Relaxed crystal structures

Zn23GaCr7TaN32 (Cm), relaxed in r2SCAN:
{"group": "Im", "cell": {"a": 10.45, "b": 12.679, "c": 11.023, "beta": 90.19}, "sites": [["Ta", "2a", 0.2505, 0, 0.4141], ["Ga", "2a", 0.9962, 0, 0.5784], ["Zn", "2a", 0, 0, 0.0791], ["Zn", "2a", 0.5004, 0, 0.0795], ["Zn", "2a", 0.5024, 0, 0.5844], ["Cr", "2a", 0.7482, 0, 0.4122], ["Cr", "2a", 0.2509, 0, 0.9152], ["Cr", "2a", 0.7504, 0, 0.9139], ["N", "2a", 0.3131, 0, 0.5774], ["N", "2a", 0.8089, 0, 0.5647], ["N", "2a", 0.3073, 0, 0.0639], ["N", "2a", 0.8066, 0, 0.0633], ["N", "2a", 0.0644, 0, 0.4177], ["N", "2a", 0.5843, 0, 0.4126], ["N", "2a", 0.0861, 0, 0.9137], ["N", "2a", 0.5849, 0, 0.9126], ["Zn", "4b", 0.2506, 0.253, 0.4195], ["Zn", "4b", 0.7484, 0.2499, 0.4192], ["Cr", "4b", 0.0009, 0.2493, 0.0864], ["Cr", "4b", 0.5006, 0.2508, 0.0844], ["N", "4b", 0.0556, 0.2503, 0.4368], ["N", "4b", 0.5565, 0.2513, 0.4374], ["N", "4b", 0.3371, 0.2515, 0.0835], ["N", "4b", 0.8359, 0.25, 0.088], ["Zn", "4b", 0.2494, 0.1264, 0.162], ["Zn", "4b", 0.7487, 0.1242, 0.1623], ["Zn", "4b", 0.2496, 0.1242, 0.6681], ["Zn", "4b", 0.749, 0.1242, 0.6653], ["Zn", "4b", 0.4988, 0.1289, 0.3337], ["Zn", "4b", 0.9951, 0.1265, 0.3327], ["Zn", "4b", 0.4982, 0.1255, 0.8344], ["Zn", "4b", 0.9994, 0.1255, 0.8352], ["N", "4b", 0.3094, 0.1255, 0.3317], ["N", "4b", 0.8016, 0.1135, 0.3378], ["N", "4b", 0.3062, 0.1145, 0.8419], ["N", "4b", 0.8067, 0.1122, 0.8387], ["N", "4b", 0.0557, 0.1352, 0.1604], ["N", "4b", 0.5566, 0.1381, 0.1594], ["N", "4b", 0.0539, 0.1299, 0.6594], ["N", "4b", 0.5583, 0.1377, 0.6618]]}

Zn23Cr7HfGeN32 (Cm), relaxed in r2SCAN:
{"group": "Im", "cell": {"a": 10.463, "b": 12.682, "c": 11.047, "beta": 90.37}, "sites": [["Hf", "2a", 0.2507, 0, 0.4139], ["Ge", "2a", 0.9942, 0, 0.577], ["Zn", "2a", -0.0004, 0, 0.0791], ["Zn", "2a", 0.5005, 0, 0.0796], ["Zn", "2a", 0.5025, 0, 0.5858], ["Cr", "2a", 0.7482, 0, 0.4107], ["Cr", "2a", 0.2509, 0, 0.916], ["Cr", "2a", 0.7497, 0, 0.9145], ["N", "2a", 0.3174, 0, 0.5828], ["N", "2a", 0.8133, 0, 0.5673], ["N", "2a", 0.308, 0, 0.0639], ["N", "2a", 0.8062, 0, 0.064], ["N", "2a", 0.054, 0, 0.4227], ["N", "2a", 0.5857, 0, 0.4125], ["N", "2a", 0.0862, 0, 0.9149], ["N", "2a", 0.584, 0, 0.9127], ["Zn", "4b", 0.2513, 0.2531, 0.4188], ["Zn", "4b", 0.7468, 0.2501, 0.4181], ["Cr", "4b", 0.0013, 0.2487, 0.0864], ["Cr", "4b", 0.5002, 0.2514, 0.0826], ["N", "4b", 0.055, 0.2506, 0.4365], ["N", "4b", 0.5562, 0.2524, 0.4374], ["N", "4b", 0.338, 0.2518, 0.0808], ["N", "4b", 0.8365, 0.2505, 0.0885], ["Zn", "4b", 0.2498, 0.1267, 0.1622], ["Zn", "4b", 0.7485, 0.125, 0.1607], ["Zn", "4b", 0.2513, 0.1223, 0.6678], ["Zn", "4b", 0.7496, 0.125, 0.6665], ["Zn", "4b", 0.4965, 0.1299, 0.3337], ["Zn", "4b", 0.9943, 0.1265, 0.332], ["Zn", "4b", 0.4974, 0.1249, 0.833], ["Zn", "4b", 0.9991, 0.1245, 0.8354], ["N", "4b", 0.3105, 0.1309, 0.3283], ["N", "4b", 0.7997, 0.1133, 0.337], ["N", "4b", 0.3057, 0.1148, 0.8427], ["N", "4b", 0.8067, 0.1112, 0.8393], ["N", "4b", 0.0554, 0.1345, 0.1609], ["N", "4b", 0.5568, 0.1402, 0.1589], ["N", "4b", 0.0515, 0.1239, 0.6573], ["N", "4b", 0.5602, 0.1387, 0.6617]]}

Zn24Cr7UN32 (Cm), relaxed in r2SCAN:
{"group": "Im", "cell": {"a": 10.373, "b": 12.779, "c": 11.102, "beta": 90.1}, "sites": [["U", "2a", 0.2863, 0, 0.42], ["Zn", "2a", 1.0016, 0, 0.5754], ["Zn", "2a", 0, 0, 0.0798], ["Zn", "2a", 0.5009, 0, 0.0788], ["Zn", "2a", 0.5134, 0, 0.5948], ["Cr", "2a", 0.7384, 0, 0.413], ["Cr", "2a", 0.2508, 0, 0.9182], ["Cr", "2a", 0.7505, 0, 0.9134], ["N", "2a", 0.3162, 0, 0.5986], ["N", "2a", 0.7981, 0, 0.559], ["N", "2a", 0.3054, 0, 0.0669], ["N", "2a", 0.8061, 0, 0.0624], ["N", "2a", 0.0808, 0, 0.4125], ["N", "2a", 0.5638, 0, 0.413], ["N", "2a", 0.0851, 0, 0.9147], ["N", "2a", 0.5841, 0, 0.9114], ["Zn", "4b", 0.2486, 0.2574, 0.4194], ["Zn", "4b", 0.7514, 0.2487, 0.421], ["Cr", "4b", 0.0005, 0.249, 0.0872], ["Cr", "4b", 0.5015, 0.2514, 0.0845], ["N", "4b", 0.0553, 0.2485, 0.4361], ["N", "4b", 0.5573, 0.2525, 0.4394], ["N", "4b", 0.336, 0.2525, 0.0839], ["N", "4b", 0.8337, 0.2518, 0.0871], ["Zn", "4b", 0.2469, 0.1285, 0.1583], ["Zn", "4b", 0.7511, 0.1234, 0.1624], ["Zn", "4b", 0.2477, 0.1279, 0.6762], ["Zn", "4b", 0.7527, 0.1249, 0.6654], ["Zn", "4b", 0.5071, 0.1357, 0.3282], ["Zn", "4b", 0.9989, 0.1221, 0.3365], ["Zn", "4b", 0.4993, 0.1272, 0.8364], ["Zn", "4b", 1.0004, 0.125, 0.8356], ["N", "4b", 0.3111, 0.1355, 0.325], ["N", "4b", 0.7975, 0.1114, 0.3392], ["N", "4b", 0.3064, 0.1145, 0.8469], ["N", "4b", 0.8072, 0.1108, 0.838], ["N", "4b", 0.0521, 0.1352, 0.1606], ["N", "4b", 0.5577, 0.137, 0.1557], ["N", "4b", 0.0549, 0.1358, 0.662], ["N", "4b", 0.5593, 0.1401, 0.6642]]}

BiZn23GaCr7N32 (Cm), relaxed in r2SCAN:
{"group": "Im", "cell": {"a": 10.476, "b": 12.716, "c": 11.056, "beta": 90.18}, "sites": [["Bi", "2a", 0.2509, 0, 0.4159], ["Ga", "2a", 0.9934, 0, 0.58], ["Zn", "2a", -0.0007, 0, 0.0795], ["Zn", "2a", 0.4997, 0, 0.0797], ["Zn", "2a", 0.5053, 0, 0.5869], ["Cr", "2a", 0.7455, 0, 0.4127], ["Cr", "2a", 0.2508, 0, 0.917], ["Cr", "2a", 0.7503, 0, 0.9144], ["N", "2a", 0.3172, 0, 0.5928], ["N", "2a", 0.8064, 0, 0.565], ["N", "2a", 0.3065, 0, 0.0655], ["N", "2a", 0.8063, 0, 0.0636], ["N", "2a", 0.0508, 0, 0.4162], ["N", "2a", 0.5812, 0, 0.4134], ["N", "2a", 0.0863, 0, 0.9147], ["N", "2a", 0.5849, 0, 0.913], ["Zn", "4b", 0.2496, 0.2558, 0.4207], ["Zn", "4b", 0.7478, 0.2497, 0.4204], ["Cr", "4b", 0.0004, 0.249, 0.0871], ["Cr", "4b", 0.5008, 0.2513, 0.0845], ["N", "4b", 0.0553, 0.2498, 0.4369], ["N", "4b", 0.5565, 0.2519, 0.4388], ["N", "4b", 0.3378, 0.2523, 0.0832], ["N", "4b", 0.8354, 0.2502, 0.0887], ["Zn", "4b", 0.2478, 0.1278, 0.1595], ["Zn", "4b", 0.7483, 0.124, 0.1619], ["Zn", "4b", 0.2489, 0.1259, 0.6723], ["Zn", "4b", 0.7491, 0.1247, 0.6662], ["Zn", "4b", 0.5013, 0.1301, 0.333], ["Zn", "4b", 0.9911, 0.1283, 0.332], ["Zn", "4b", 0.4982, 0.1255, 0.8352], ["Zn", "4b", 0.9996, 0.1253, 0.836], ["N", "4b", 0.3127, 0.1348, 0.3261], ["N", "4b", 0.798, 0.1133, 0.3382], ["N", "4b", 0.3067, 0.1148, 0.8452], ["N", "4b", 0.8072, 0.1112, 0.839], ["N", "4b", 0.0544, 0.1349, 0.1606], ["N", "4b", 0.5568, 0.1384, 0.1582], ["N", "4b", 0.0535, 0.1296, 0.66], ["N", "4b", 0.559, 0.1389, 0.663]]}

Zn23Cr7TiSnN32 (Cm), relaxed in r2SCAN:
{"group": "Im", "cell": {"a": 10.458, "b": 12.727, "c": 11.047, "beta": 90.01}, "sites": [["Sn", "2a", 0.2535, 0, 0.4152], ["Ti", "2a", 0.9963, 0, 0.5807], ["Zn", "2a", -0.0001, 0, 0.0796], ["Zn", "2a", 0.4993, 0, 0.079], ["Zn", "2a", 0.5021, 0, 0.5858], ["Cr", "2a", 0.7469, 0, 0.4104], ["Cr", "2a", 0.2512, 0, 0.9164], ["Cr", "2a", 0.7506, 0, 0.9139], ["N", "2a", 0.3153, 0, 0.5874], ["N", "2a", 0.8093, 0, 0.5646], ["N", "2a", 0.3066, 0, 0.0645], ["N", "2a", 0.8064, 0, 0.0631], ["N", "2a", 0.0548, 0, 0.4222], ["N", "2a", 0.5838, 0, 0.4117], ["N", "2a", 0.0861, 0, 0.9142], ["N", "2a", 0.585, 0, 0.9123], ["Zn", "4b", 0.2512, 0.2535, 0.4192], ["Zn", "4b", 0.7479, 0.25, 0.4196], ["Cr", "4b", 0.0012, 0.2487, 0.0867], ["Cr", "4b", 0.5011, 0.2498, 0.0835], ["N", "4b", 0.0556, 0.2506, 0.4361], ["N", "4b", 0.5569, 0.2516, 0.4377], ["N", "4b", 0.3381, 0.2512, 0.0823], ["N", "4b", 0.8365, 0.2497, 0.0884], ["Zn", "4b", 0.2487, 0.1266, 0.1623], ["Zn", "4b", 0.7483, 0.1243, 0.1611], ["Zn", "4b", 0.2531, 0.1243, 0.6701], ["Zn", "4b", 0.7497, 0.1258, 0.6664], ["Zn", "4b", 0.4971, 0.1297, 0.3334], ["Zn", "4b", 0.9933, 0.1277, 0.3328], ["Zn", "4b", 0.4987, 0.125, 0.8338], ["Zn", "4b", 1, 0.1255, 0.8371], ["N", "4b", 0.3098, 0.1313, 0.3282], ["N", "4b", 0.7992, 0.1136, 0.3369], ["N", "4b", 0.3069, 0.1148, 0.8444], ["N", "4b", 0.8078, 0.1113, 0.8387], ["N", "4b", 0.0547, 0.1347, 0.1609], ["N", "4b", 0.5565, 0.1378, 0.158], ["N", "4b", 0.0548, 0.1306, 0.6591], ["N", "4b", 0.5598, 0.1387, 0.6617]]}

Zn23Cr7TiSnN32 (Cm), relaxed in HSE06:
{"group": "Im", "cell": {"a": 10.472, "b": 12.757, "c": 11.087, "beta": 90.02}, "sites": [["Sn", "2a", 0.2536, 0, 0.4156], ["Ti", "2a", 0.9962, 0, 0.5796], ["Zn", "2a", 1.0002, 0, 0.0788], ["Zn", "2a", 0.4997, 0, 0.0781], ["Zn", "2a", 0.5018, 0, 0.5863], ["Cr", "2a", 0.747, 0, 0.41], ["Cr", "2a", 0.2513, 0, 0.9164], ["Cr", "2a", 0.7506, 0, 0.9138], ["N", "2a", 0.3154, 0, 0.5862], ["N", "2a", 0.8104, 0, 0.5627], ["N", "2a", 0.3058, 0, 0.0624], ["N", "2a", 0.8056, 0, 0.061], ["N", "2a", 0.0559, 0, 0.4233], ["N", "2a", 0.5868, 0, 0.4114], ["N", "2a", 0.0884, 0, 0.9141], ["N", "2a", 0.5871, 0, 0.9119], ["Zn", "4b", 0.2524, 0.2532, 0.4195], ["Zn", "4b", 0.7477, 0.2501, 0.4203], ["Cr", "4b", 0.0012, 0.2486, 0.0873], ["Cr", "4b", 0.5009, 0.2501, 0.0835], ["N", "4b", 0.0548, 0.2504, 0.4388], ["N", "4b", 0.556, 0.252, 0.4402], ["N", "4b", 0.3405, 0.2512, 0.0824], ["N", "4b", 0.839, 0.2499, 0.0892], ["Zn", "4b", 0.2491, 0.1264, 0.163], ["Zn", "4b", 0.7485, 0.1243, 0.1606], ["Zn", "4b", 0.2531, 0.1232, 0.6701], ["Zn", "4b", 0.7501, 0.125, 0.6663], ["Zn", "4b", 0.4964, 0.1306, 0.3335], ["Zn", "4b", 0.9935, 0.127, 0.3332], ["Zn", "4b", 0.4988, 0.1252, 0.8339], ["Zn", "4b", 0.0005, 0.1253, 0.8369], ["N", "4b", 0.3091, 0.1304, 0.3289], ["N", "4b", 0.7984, 0.1121, 0.3376], ["N", "4b", 0.3062, 0.1134, 0.8454], ["N", "4b", 0.807, 0.1099, 0.8397], ["N", "4b", 0.0539, 0.1359, 0.1604], ["N", "4b", 0.5559, 0.1398, 0.1573], ["N", "4b", 0.0532, 0.1302, 0.6577], ["N", "4b", 0.5596, 0.1403, 0.6613]]}

Zn3CrN4 (Pmn21), relaxed in HSE06:
{"group": "Pmn2_1", "cell": {"a": 6.334, "b": 5.499, "c": 5.218}, "sites": [["Zn", "2a", 0, 0.1577, 0], ["Zn", "4b", 0.2476, 0.3293, 0.4969], ["Cr", "2a", 0, 0.8268, 0.5004], ["N", "2a", 0, 0.1218, 0.6108], ["N", "2a", 0, 0.8241, 0.1745], ["N", "4b", 0.2257, 0.6794, 0.6102]]}

Zn75In4Cr25N104 (P1), relaxed in r2SCAN:
{"group": "P1", "cell": {"a": 13.857, "b": 13.757, "c": 13.423, "alpha": 75.48, "beta": 74.25, "gamma": 83.95}, "sites": [["In", "1a", 0.2298, 0.8595, 0.681], ["In", "1a", 0.1921, 0.4126, 0.2038], ["In", "1a", 0.4994, 0.3332, 0.6664], ["In", "1a", 0.7311, 0.8583, 0.1787], ["Zn", "1a", 0.0373, 0.9515, 0.9745], ["Zn", "1a", 0.112, 0.1791, 0.5926], ["Zn", "1a", 0.2666, 0.6444, 0.8234], ["Zn", "1a", 0.3456, 0.8716, 0.4356], ["Zn", "1a", 0.4205, 0.1044, 0.0518], ["Zn", "1a", 0.576, 0.5667, 0.2856], ["Zn", "1a", 0.6527, 0.7985, 0.8974], ["Zn", "1a", 0.7297, 0.0276, 0.5136], ["Zn", "1a", 0.804, 0.2589, 0.1292], ["Zn", "1a", 0.8842, 0.4911, 0.7455], ["Zn", "1a", 0.9593, 0.7205, 0.3617], ["Zn", "1a", 0.4267, 0.9352, 0.7166], ["Zn", "1a", 0.5022, 0.1648, 0.3311], ["Zn", "1a", 0.5793, 0.3953, 0.9474], ["Zn", "1a", 0.6567, 0.6242, 0.5631], ["Zn", "1a", 0.8092, 0.088, 0.7958], ["Zn", "1a", 0.8868, 0.3183, 0.4089], ["Zn", "1a", 0.9634, 0.5479, 0.0233], ["Zn", "1a", 0.0374, 0.78, 0.6393], ["Zn", "1a", 0.119, 0.0102, 0.2558], ["Zn", "1a", 0.193, 0.2419, 0.8718], ["Zn", "1a", 0.2711, 0.4708, 0.4852], ["Zn", "1a", 0.3474, 0.7007, 0.1012], ["Zn", "1a", 0.2118, 0.0534, 0.7764], ["Zn", "1a", 0.2877, 0.2795, 0.3949], ["Zn", "1a", 0.3678, 0.5152, 0.0037], ["Zn", "1a", 0.4416, 0.7432, 0.6215], ["Zn", "1a", 0.5134, 0.9784, 0.2389], ["Zn", "1a", 0.5963, 0.2037, 0.8557], ["Zn", "1a", 0.6748, 0.4354, 0.4661], ["Zn", "1a", 0.7483, 0.6636, 0.084], ["Zn", "1a", 0.8263, 0.8991, 0.6983], ["Zn", "1a", 0.9024, 0.128, 0.316], ["Zn", "1a", 0.9781, 0.3591, 0.9305], ["Zn", "1a", 0.0558, 0.5906, 0.5468], ["Zn", "1a", 0.1321, 0.8209, 0.1626], ["Zn", "1a", 0.0165, 0.9762, 0.7366], ["Zn", "1a", 0.0939, 0.2025, 0.3567], ["Zn", "1a", 0.1717, 0.4374, 0.9654], ["Zn", "1a", 0.2514, 0.6671, 0.5828], ["Zn", "1a", 0.3255, 0.8989, 0.1993], ["Zn", "1a", 0.4014, 0.1244, 0.8165], ["Zn", "1a", 0.4816, 0.3591, 0.4258], ["Zn", "1a", 0.5583, 0.5913, 0.0463], ["Zn", "1a", 0.6344, 0.8219, 0.6619], ["Zn", "1a", 0.7106, 0.0553, 0.2794], ["Zn", "1a", 0.7888, 0.2837, 0.892], ["Zn", "1a", 0.8668, 0.5131, 0.5099], ["Zn", "1a", 0.9449, 0.7432, 0.1237], ["Zn", "1a", 0.3294, 0.0622, 0.5347], ["Zn", "1a", 0.4091, 0.2904, 0.1487], ["Zn", "1a", 0.4826, 0.5269, 0.7641], ["Zn", "1a", 0.5545, 0.7548, 0.3828], ["Zn", "1a", 0.6339, 0.9882, 0.9908], ["Zn", "1a", 0.7166, 0.2128, 0.609], ["Zn", "1a", 0.79, 0.4471, 0.2238], ["Zn", "1a", 0.8666, 0.6787, 0.8393], ["Zn", "1a", 0.9447, 0.9095, 0.4559], ["Zn", "1a", 0.0212, 0.1394, 0.0708], ["Zn", "1a", 0.098, 0.3707, 0.6874], ["Zn", "1a", 0.1734, 0.604, 0.3045], ["Zn", "1a", 0.2517, 0.8315, 0.9191], ["Zn", "1a", 0.1314, 0.9836, 0.496], ["Zn", "1a", 0.2114, 0.2115, 0.1093], ["Zn", "1a", 0.2851, 0.4486, 0.7251], ["Zn", "1a", 0.3641, 0.679, 0.3407], ["Zn", "1a", 0.4424, 0.9079, 0.9547], ["Zn", "1a", 0.52, 0.1345, 0.568], ["Zn", "1a", 0.5973, 0.3706, 0.185], ["Zn", "1a", 0.6731, 0.6012, 0.8016], ["Zn", "1a", 0.75, 0.8317, 0.4214], ["Zn", "1a", 0.8285, 0.066, 0.0294], ["Zn", "1a", 0.9034, 0.2914, 0.6489], ["Zn", "1a", 0.9772, 0.5245, 0.2651], ["Zn", "1a", 0.0565, 0.7533, 0.8791], ["Cr", "1a", 0.3056, 0.0918, 0.2964], ["Cr", "1a", 0.3825, 0.3221, 0.9133], ["Cr", "1a", 0.4615, 0.5515, 0.5248], ["Cr", "1a", 0.5344, 0.7833, 0.1411], ["Cr", "1a", 0.6159, 0.0156, 0.7565], ["Cr", "1a", 0.6921, 0.246, 0.3712], ["Cr", "1a", 0.7677, 0.4765, 0.9871], ["Cr", "1a", 0.8435, 0.706, 0.6032], ["Cr", "1a", 0.9241, 0.9395, 0.2185], ["Cr", "1a", 0.9987, 0.1691, 0.8348], ["Cr", "1a", 0.0745, 0.3988, 0.4523], ["Cr", "1a", 0.1517, 0.6302, 0.0661], ["Cr", "1a", 0.2317, 0.0239, 0.0118], ["Cr", "1a", 0.307, 0.256, 0.6259], ["Cr", "1a", 0.3894, 0.4865, 0.2422], ["Cr", "1a", 0.4651, 0.7165, 0.8578], ["Cr", "1a", 0.5425, 0.9476, 0.4704], ["Cr", "1a", 0.6174, 0.1785, 0.0877], ["Cr", "1a", 0.6968, 0.4089, 0.7044], ["Cr", "1a", 0.7708, 0.6372, 0.3214], ["Cr", "1a", 0.8476, 0.8703, 0.9337], ["Cr", "1a", 0.9226, 0.1026, 0.5495], ["Cr", "1a", -0.0013, 0.3304, 0.1645], ["Cr", "1a", 0.0774, 0.5617, 0.7805], ["Cr", "1a", 0.1543, 0.7934, 0.3944], ["N", "1a", 0.0749, 0.1032, 0.7474], ["N", "1a", 0.1527, 0.328, 0.3658], ["N", "1a", 0.2292, 0.5584, 0.984], ["N", "1a", 0.3231, 0.7816, 0.5729], ["N", "1a", 0.382, 0.0265, 0.2056], ["N", "1a", 0.4604, 0.2501, 0.8282], ["N", "1a", 0.5398, 0.4825, 0.4382], ["N", "1a", 0.6149, 0.7191, 0.053], ["N", "1a", 0.6923, 0.9493, 0.6675], ["N", "1a", 0.7703, 0.1806, 0.2826], ["N", "1a", 0.8448, 0.4105, 0.8987], ["N", "1a", 0.9223, 0.6403, 0.5141], ["N", "1a", -0.0014, 0.8726, 0.1294], ["N", "1a", 0.4056, 0.833, 0.8612], ["N", "1a", 0.482, 0.0648, 0.4715], ["N", "1a", 0.5581, 0.2965, 0.0908], ["N", "1a", 0.6345, 0.5248, 0.707], ["N", "1a", 0.7074, 0.7541, 0.3304], ["N", "1a", 0.7857, 0.9867, 0.941], ["N", "1a", 0.8645, 0.2216, 0.5517], ["N", "1a", 0.9412, 0.4486, 0.1685], ["N", "1a", 0.0162, 0.6776, 0.7838], ["N", "1a", 0.0944, 0.9108, 0.3966], ["N", "1a", 0.1713, 0.1421, 0.014], ["N", "1a", 0.2487, 0.3744, 0.629], ["N", "1a", 0.3261, 0.6017, 0.246], ["N", "1a", 0.1971, 0.7705, 0.8354], ["N", "1a", 0.2802, 0.0167, 0.422], ["N", "1a", 0.3561, 0.2481, 0.0403], ["N", "1a", 0.4312, 0.4806, 0.6567], ["N", "1a", 0.5111, 0.7088, 0.2684], ["N", "1a", 0.5878, 0.9395, 0.8837], ["N", "1a", 0.6657, 0.1711, 0.4983], ["N", "1a", 0.7424, 0.4014, 0.1145], ["N", "1a", 0.8183, 0.6314, 0.7311], ["N", "1a", 0.8959, 0.8635, 0.3444], ["N", "1a", 0.9735, 0.0931, 0.962], ["N", "1a", 0.0488, 0.3243, 0.5786], ["N", "1a", 0.1213, 0.5576, 0.199], ["N", "1a", 0.2842, 0.184, 0.7529], ["N", "1a", 0.3614, 0.4082, 0.367], ["N", "1a", 0.4398, 0.6392, 0.9854], ["N", "1a", 0.518, 0.8713, 0.5964], ["N", "1a", 0.5931, 0.1018, 0.2137], ["N", "1a", 0.6692, 0.332, 0.8302], ["N", "1a", 0.7483, 0.5597, 0.4464], ["N", "1a", 0.8259, 0.7873, 0.0605], ["N", "1a", 0.8952, 0.0285, 0.6761], ["N", "1a", 0.9766, 0.2551, 0.2908], ["N", "1a", 0.0521, 0.484, 0.9079], ["N", "1a", 0.1302, 0.716, 0.5203], ["N", "1a", 0.2062, 0.9469, 0.1381], ["N", "1a", 0.3039, 0.9862, 0.6793], ["N", "1a", 0.3685, 0.1988, 0.2936], ["N", "1a", 0.4464, 0.4276, 0.9074], ["N", "1a", 0.5254, 0.6545, 0.5223], ["N", "1a", 0.5918, 0.895, 0.1369], ["N", "1a", 0.6775, 0.1225, 0.7554], ["N", "1a", 0.7546, 0.3521, 0.368], ["N", "1a", 0.8297, 0.5825, 0.9844], ["N", "1a", 0.9017, 0.813, 0.5991], ["N", "1a", 0.9855, 0.0447, 0.2164], ["N", "1a", 0.0606, 0.2758, 0.8321], ["N", "1a", 0.1373, 0.5045, 0.4478], ["N", "1a", 0.2132, 0.7341, 0.0677], ["N", "1a", 0.0937, 0.9019, 0.638], ["N", "1a", 0.192, 0.129, 0.2588], ["N", "1a", 0.2716, 0.3586, 0.8732], ["N", "1a", 0.3507, 0.5854, 0.4854], ["N", "1a", 0.4224, 0.8188, 0.1041], ["N", "1a", 0.505, 0.0546, 0.7186], ["N", "1a", 0.5795, 0.2818, 0.3323], ["N", "1a", 0.6541, 0.5129, 0.9503], ["N", "1a", 0.7294, 0.7416, 0.5668], ["N", "1a", 0.8103, 0.9822, 0.1801], ["N", "1a", 0.8848, 0.2053, 0.7976], ["N", "1a", 0.9624, 0.4352, 0.413], ["N", "1a", 0.0378, 0.6628, 0.0316], ["N", "1a", 0.1867, 0.9704, 0.9302], ["N", "1a", 0.2607, 0.2012, 0.5455], ["N", "1a", 0.3504, 0.43, 0.1544], ["N", "1a", 0.4207, 0.6613, 0.7751], ["N", "1a", 0.4992, 0.8937, 0.3858], ["N", "1a", 0.571, 0.1234, 0.006], ["N", "1a", 0.6572, 0.3524, 0.6169], ["N", "1a", 0.7264, 0.5839, 0.2368], ["N", "1a", 0.8037, 0.8159, 0.85], ["N", "1a", 0.8796, 0.046, 0.466], ["N", "1a", 0.9541, 0.2755, 0.0824], ["N", "1a", 0.0334, 0.5065, 0.6966], ["N", "1a", 0.1077, 0.738, 0.3121], ["N", "1a", 0.9749, 0.8864, 0.888], ["N", "1a", 0.0526, 0.1172, 0.5029], ["N", "1a", 0.1307, 0.3423, 0.1113], ["N", "1a", 0.2071, 0.5767, 0.7327], ["N", "1a", 0.2842, 0.808, 0.3437], ["N", "1a", 0.3632, 0.0378, 0.9636], ["N", "1a", 0.4397, 0.2659, 0.5711], ["N", "1a", 0.519, 0.5018, 0.1953], ["N", "1a", 0.5958, 0.7316, 0.8092], ["N", "1a", 0.6742, 0.9628, 0.4232], ["N", "1a", 0.7472, 0.194, 0.039], ["N", "1a", 0.8258, 0.4235, 0.6577], ["N", "1a", 0.8992, 0.6553, 0.2725]]}
